Relaxed structures: Pnma SrZrO3(001) on F-43m ScNiSb(110)

1 cell of SrZrO3(001) on 2 of ScNiSb(110), with [100] along [001]; the film is strained by +4.6% and +4.1% in the plane and −3.3% along its normal. The learned potential PET-MAD placed the film on the substrate, for up to three pairs of terminations. DFT then relaxed up to 6 Å on each side of the interface, with the rest of the substrate held and the rest of the film rigid, and the same atoms of each slab alone.

The interface (22 Ni, 42 O, 22 Sb, 22 Sc, 14 Sr and 14 Zr atoms), relaxed in r2SCAN+rVV10:
136
Lattice="0 6.0657 0 -8.5783 0 0 0 0 56" pbc="T T F"
Sb -4.289 3.015 6.933
Sb 0 3.015 6.933
Sc -4.288 6.031 7.135
Sc 0.001 6.031 7.135
Ni -6.434 4.454 7.235
Ni -2.145 4.454 7.235
Sb -6.434 0.01 9.215
Sb -2.145 0.01 9.215
Ni -4.289 1.508 9.23
Ni 0 1.508 9.23
Sc -6.431 3.027 9.185
Sc -2.142 3.027 9.185
Sc -8.576 0.001 11.35
Sc -4.287 0.001 11.35
Sb -4.29 3.034 11.348
Sb -0.001 3.034 11.348
Ni -6.434 4.547 11.35
Ni -2.145 4.547 11.35
Sb -6.434 0 13.476
Sb -2.145 0 13.476
Ni -4.289 1.516 13.476
Ni 0 1.516 13.476
Sc -6.434 3.033 13.476
Sc -2.145 3.033 13.476
Sc -4.289 0 15.62
Sc 0 0 15.62
Sb -4.289 3.033 15.62
Sb 0 3.033 15.62
Ni -6.434 4.549 15.62
Ni -2.145 4.549 15.62
Sb -6.434 0 17.765
Sb -2.145 0 17.765
Ni -4.289 1.516 17.765
Ni 0 1.516 17.765
Sc -6.434 3.033 17.765
Sc -2.145 3.033 17.765
Sc -4.289 0 19.91
Sc 0 0 19.91
Sb -4.289 3.033 19.91
Sb 0 3.033 19.91
Ni -6.434 4.549 19.91
Ni -2.145 4.549 19.91
Sb -6.434 0 22.054
Sb -2.145 0 22.054
Ni -4.289 1.516 22.054
Ni 0 1.516 22.054
Sc -6.434 3.033 22.054
Sc -2.145 3.033 22.054
Sc -4.288 0 24.2
Sc -0.001 0 24.2
Sb -4.288 3.037 24.19
Sb 0 3.037 24.19
Ni -6.433 4.556 24.182
Ni -2.144 4.556 24.184
Sb -6.433 0.027 26.329
Sb -2.144 0.029 26.336
Ni -4.288 1.5 26.305
Ni 0 1.501 26.305
Sc -6.433 3.021 26.323
Sc -2.144 3.02 26.326
Ni -6.433 4.412 28.228
Ni -2.143 4.419 28.237
Sc -8.566 5.956 28.481
Sc -4.299 5.956 28.481
Sb -4.288 2.968 28.563
Sb 0.001 2.967 28.563
O -8.526 5.969 30.432
O -4.337 5.969 30.432
Sr -2.14 4.609 31.287
Sr -6.43 4.519 31.358
Zr -4.27 1.629 31.513
Zr -0.006 1.629 31.514
O -2.142 1.826 31.54
O -6.432 1.828 31.73
O -4.192 3.597 32.416
O -0.092 3.596 32.416
O -4.135 0.535 33.185
O -0.148 0.534 33.186
O -6.431 4.836 33.911
Sr -2.139 1.871 34.164
Zr -8.552 4.703 34.178
Zr -4.305 4.703 34.177
Sr -6.428 1.404 34.287
O -2.143 4.593 34.423
O -8.316 2.96 35.343
O -4.546 2.966 35.348
O -8.267 5.977 35.841
O -4.598 5.986 35.835
O -2.14 1.534 36.645
Sr -6.43 4.447 36.924
Zr -8.574 1.668 36.998
Zr -4.285 1.666 36.998
Sr -2.141 4.957 37.073
O -6.431 1.795 37.35
O -3.972 3.414 38.161
O -0.306 3.421 38.155
O -3.979 0.383 38.633
O -0.303 0.39 38.639
O -6.432 4.826 39.443
Sr -2.141 1.923 39.721
Zr -8.575 4.702 39.795
Zr -4.286 4.7 39.795
Sr -6.428 1.415 39.868
O -2.14 4.571 40.148
O -8.271 2.944 40.951
O -4.597 2.953 40.958
O -8.267 5.977 41.435
O -4.598 5.986 41.428
O -2.14 1.534 42.238
Sr -6.43 4.447 42.517
Zr -8.574 1.668 42.591
Zr -4.285 1.666 42.591
Sr -2.141 4.957 42.666
O -6.431 1.795 42.944
O -0.306 3.421 43.748
O -3.972 3.414 43.755
O -3.979 0.383 44.227
O -0.303 0.39 44.232
O -6.43 4.828 45.106
Sr -2.143 1.955 45.263
Sr -6.432 1.411 45.446
Zr -4.268 4.74 45.416
Zr -0.013 4.742 45.414
O -2.14 4.556 45.718
O -8.408 2.795 46.345
O -4.455 2.794 46.347
O -8.386 5.802 47.165
O -4.471 5.801 47.165
O -2.139 1.438 47.938
Zr -8.573 1.842 48.054
Zr -4.288 1.841 48.055
O -6.429 1.684 48.173
Sr -2.142 4.774 48.236
Sr -6.432 4.483 48.289
O -4.181 3.461 49.075
O -0.093 3.464 49.076

The strained slab of Pnma SrZrO3(001) alone (42 O, 14 Sr and 14 Zr atoms), relaxed in r2SCAN+rVV10:
70
Lattice="0 6.0657 0 -8.5783 0 0 0 0 32" pbc="T T F"
O -8.466 6.013 6.707
O -4.39 6.013 6.706
Sr -2.139 4.982 7.495
O -2.139 1.686 7.642
Sr -6.429 4.68 7.56
Zr -8.573 1.55 7.752
Zr -4.284 1.55 7.751
O -6.428 1.939 7.88
O -4.096 3.655 8.615
O -0.182 3.655 8.614
O -4.123 0.587 9.452
O -0.153 0.587 9.454
O -6.429 4.875 10.081
Sr -2.139 1.973 10.356
Zr -8.559 4.704 10.379
Zr -4.297 4.704 10.378
Sr -6.428 1.42 10.535
O -2.14 4.622 10.68
O -8.297 2.985 11.549
O -4.559 2.99 11.553
O -4.597 6.012 12.044
O -8.266 6.002 12.051
O -2.138 1.56 12.854
Sr -6.428 4.473 13.133
Zr -8.572 1.694 13.207
Zr -4.284 1.692 13.207
Sr -2.139 4.983 13.282
O -6.429 1.821 13.559
O -3.97 3.439 14.371
O -0.304 3.447 14.364
O -3.978 0.409 14.843
O -0.301 0.416 14.848
O -6.43 4.852 15.653
Sr -2.139 1.948 15.931
Zr -8.573 4.727 16.004
Zr -4.285 4.725 16.005
Sr -6.426 1.441 16.078
O -2.138 4.596 16.357
O -8.27 2.969 17.16
O -4.595 2.979 17.167
O -8.266 6.002 17.644
O -4.597 6.012 17.638
O -2.138 1.56 18.448
Sr -6.428 4.473 18.727
Zr -8.572 1.694 18.801
Zr -4.284 1.692 18.801
Sr -2.139 4.983 18.875
O -6.429 1.821 19.153
O -3.97 3.439 19.964
O -0.304 3.447 19.957
O -3.978 0.409 20.436
O -0.301 0.416 20.442
O -6.428 4.854 21.316
Sr -2.141 1.981 21.472
Zr -4.266 4.765 21.625
Zr -0.011 4.768 21.624
Sr -6.43 1.436 21.655
O -2.139 4.581 21.927
O -8.406 2.82 22.555
O -4.453 2.819 22.556
O -8.385 5.828 23.374
O -4.47 5.827 23.375
O -2.138 1.463 24.147
Zr -8.572 1.867 24.264
Zr -4.286 1.866 24.264
O -6.427 1.709 24.383
Sr -2.14 4.8 24.446
Sr -6.43 4.509 24.499
O -4.18 3.487 25.284
O -0.091 3.49 25.286

The interface (22 Ni, 42 O, 22 Sb, 22 Sc, 14 Sr and 14 Zr atoms), relaxed in r2SCAN+rVV10:
136
Lattice="0 6.0657 0 -8.5783 0 0 0 0 56" pbc="T T F"
Sb -4.289 3.015 6.837
Sb 0 3.015 6.837
Sc -4.288 6.031 7.039
Sc 0.001 6.031 7.039
Ni -6.434 4.454 7.139
Ni -2.145 4.454 7.139
Sb -6.434 0.01 9.119
Sb -2.145 0.01 9.119
Ni -4.289 1.508 9.134
Ni 0 1.508 9.134
Sc -6.431 3.027 9.089
Sc -2.142 3.027 9.089
Sc -8.576 0.001 11.254
Sc -4.287 0.001 11.254
Sb -4.29 3.034 11.252
Sb -0.001 3.034 11.252
Ni -6.434 4.547 11.254
Ni -2.145 4.547 11.254
Sb -6.434 0 13.38
Sb -2.145 0 13.38
Ni -4.289 1.516 13.38
Ni 0 1.516 13.38
Sc -6.434 3.033 13.38
Sc -2.145 3.033 13.38
Sc -4.289 0 15.525
Sc 0 0 15.525
Sb -4.289 3.033 15.525
Sb 0 3.033 15.525
Ni -6.434 4.549 15.525
Ni -2.145 4.549 15.525
Sb -6.434 0 17.669
Sb -2.145 0 17.669
Ni -4.289 1.516 17.669
Ni 0 1.516 17.669
Sc -6.434 3.033 17.669
Sc -2.145 3.033 17.669
Sc -4.289 0 19.814
Sc 0 0 19.814
Sb -4.289 3.033 19.814
Sb 0 3.033 19.814
Ni -6.434 4.549 19.814
Ni -2.145 4.549 19.814
Sb -6.434 0 21.958
Sb -2.145 0 21.958
Ni -4.289 1.516 21.958
Ni 0 1.516 21.958
Sc -6.434 3.033 21.958
Sc -2.145 3.033 21.958
Sc -8.576 0 24.104
Sc -4.291 0 24.104
Sb -8.577 3.037 24.094
Sb -4.29 3.037 24.094
Ni -6.434 4.556 24.09
Ni -2.144 4.556 24.085
Sb -6.434 0.028 26.243
Sb -2.144 0.025 26.228
Ni -4.29 1.5 26.209
Ni 0.001 1.5 26.208
Sc -6.434 3.022 26.233
Sc -2.144 3.019 26.226
Ni -2.144 4.405 28.126
Ni -6.433 4.423 28.153
Sc -4.27 5.954 28.38
Sc -0.018 5.954 28.38
Sb -8.573 2.967 28.469
Sb -4.293 2.967 28.47
O -4.188 5.969 30.329
O -0.098 5.969 30.329
Sr -6.429 4.776 31.221
Sr -2.141 4.519 31.255
Zr -8.558 1.633 31.408
Zr -4.29 1.633 31.41
O -6.433 1.669 31.434
O -2.145 1.859 31.642
O -8.429 3.585 32.315
O -4.437 3.584 32.315
O -8.445 0.516 33.079
O -4.418 0.516 33.079
O -2.143 4.802 33.807
Sr -6.428 1.869 34.052
Zr -4.267 4.692 34.08
Zr -0.016 4.693 34.078
Sr -2.14 1.391 34.186
O -6.432 4.604 34.334
O -4.032 2.945 35.239
O -0.252 2.951 35.244
O -3.979 5.965 35.739
O -0.31 5.974 35.733
O -6.43 1.522 36.542
Sr -2.141 4.435 36.822
Zr -8.575 1.654 36.895
Zr -4.285 1.656 36.895
Sr -6.43 4.945 36.97
O -2.143 1.783 37.248
O -8.262 3.402 38.059
O -4.596 3.409 38.052
O -8.269 0.371 38.531
O -4.593 0.378 38.536
O -2.143 4.814 39.341
Sr -6.431 1.91 39.619
Zr -8.576 4.687 39.693
Zr -4.287 4.689 39.693
Sr -2.14 1.403 39.766
O -6.43 4.559 40.045
O -3.983 2.932 40.848
O -0.308 2.941 40.855
O -3.979 5.965 41.332
O -0.31 5.974 41.326
O -6.43 1.522 42.136
Sr -2.141 4.435 42.415
Zr -8.575 1.654 42.489
Zr -4.285 1.656 42.489
Sr -6.43 4.945 42.564
O -2.143 1.783 42.841
O -4.596 3.409 43.645
O -8.262 3.402 43.652
O -8.269 0.371 44.124
O -4.593 0.378 44.13
O -2.172 4.682 44.951
Sr -6.427 1.89 45.247
Sr -2.142 1.502 45.341
Zr -8.564 4.659 45.289
Zr -4.285 4.734 45.298
O -6.435 4.619 45.614
O -4.144 2.797 46.287
O -0.501 0.137 46.611
O -0.146 3.222 46.769
O -4.042 5.839 47.056
O -6.446 1.435 47.856
Zr -4.271 1.878 48.016
Zr -0.075 1.301 48.104
Sr -2.08 4.532 48.131
Sr -6.345 4.841 48.15
O -2.144 1.806 48.255
O -4.434 3.508 49.004
O -8.533 5.774 49.173

The strained slab of Pnma SrZrO3(001) alone (42 O, 14 Sr and 14 Zr atoms), relaxed in r2SCAN+rVV10:
70
Lattice="0 6.0657 0 -8.5783 0 0 0 0 32" pbc="T T F"
O -4.182 6.002 6.607
O -0.1 6.002 6.606
Sr -6.43 4.965 7.399
O -6.43 1.682 7.543
Sr -2.141 4.669 7.463
Zr -8.574 1.537 7.652
Zr -4.285 1.537 7.653
O -2.141 1.922 7.785
O -8.392 3.643 8.516
O -4.469 3.643 8.515
O -8.412 0.573 9.353
O -4.447 0.573 9.355
O -2.142 4.864 9.983
Sr -6.429 1.957 10.259
Zr -4.271 4.69 10.28
Zr -0.009 4.691 10.28
Sr -2.14 1.407 10.436
O -6.431 4.608 10.579
O -4.011 2.971 11.45
O -0.272 2.977 11.455
O -0.31 5.998 11.946
O -3.978 5.988 11.952
O -6.429 1.546 12.756
Sr -2.141 4.459 13.035
Zr -8.575 1.678 13.109
Zr -4.285 1.68 13.109
Sr -6.43 4.969 13.184
O -2.142 1.807 13.461
O -8.262 3.425 14.272
O -4.595 3.433 14.266
O -8.269 0.395 14.744
O -4.592 0.402 14.75
O -2.143 4.838 15.554
Sr -6.43 1.934 15.832
Zr -8.576 4.711 15.906
Zr -4.286 4.713 15.906
Sr -2.139 1.427 15.979
O -6.429 4.582 16.259
O -3.982 2.955 17.062
O -0.308 2.965 17.069
O -3.978 5.988 17.546
O -0.31 5.998 17.54
O -6.429 1.546 18.349
Sr -2.141 4.459 18.629
Zr -8.575 1.678 18.702
Zr -4.285 1.68 18.703
Sr -6.43 4.969 18.777
O -2.142 1.807 19.055
O -8.262 3.425 19.866
O -4.595 3.433 19.859
O -8.269 0.395 20.338
O -4.592 0.402 20.343
O -2.172 4.705 21.165
Sr -6.427 1.913 21.46
Zr -8.564 4.683 21.503
Zr -4.284 4.758 21.512
Sr -2.141 1.525 21.555
O -6.435 4.642 21.828
O -4.144 2.821 22.5
O -0.5 0.16 22.825
O -0.146 3.245 22.983
O -4.042 5.863 23.269
O -6.445 1.458 24.07
Zr -4.27 1.901 24.229
Zr -0.075 1.325 24.318
Sr -2.079 4.556 24.345
Sr -6.345 4.865 24.363
O -2.143 1.83 24.469
O -4.434 3.532 25.218
O -8.533 5.798 25.386
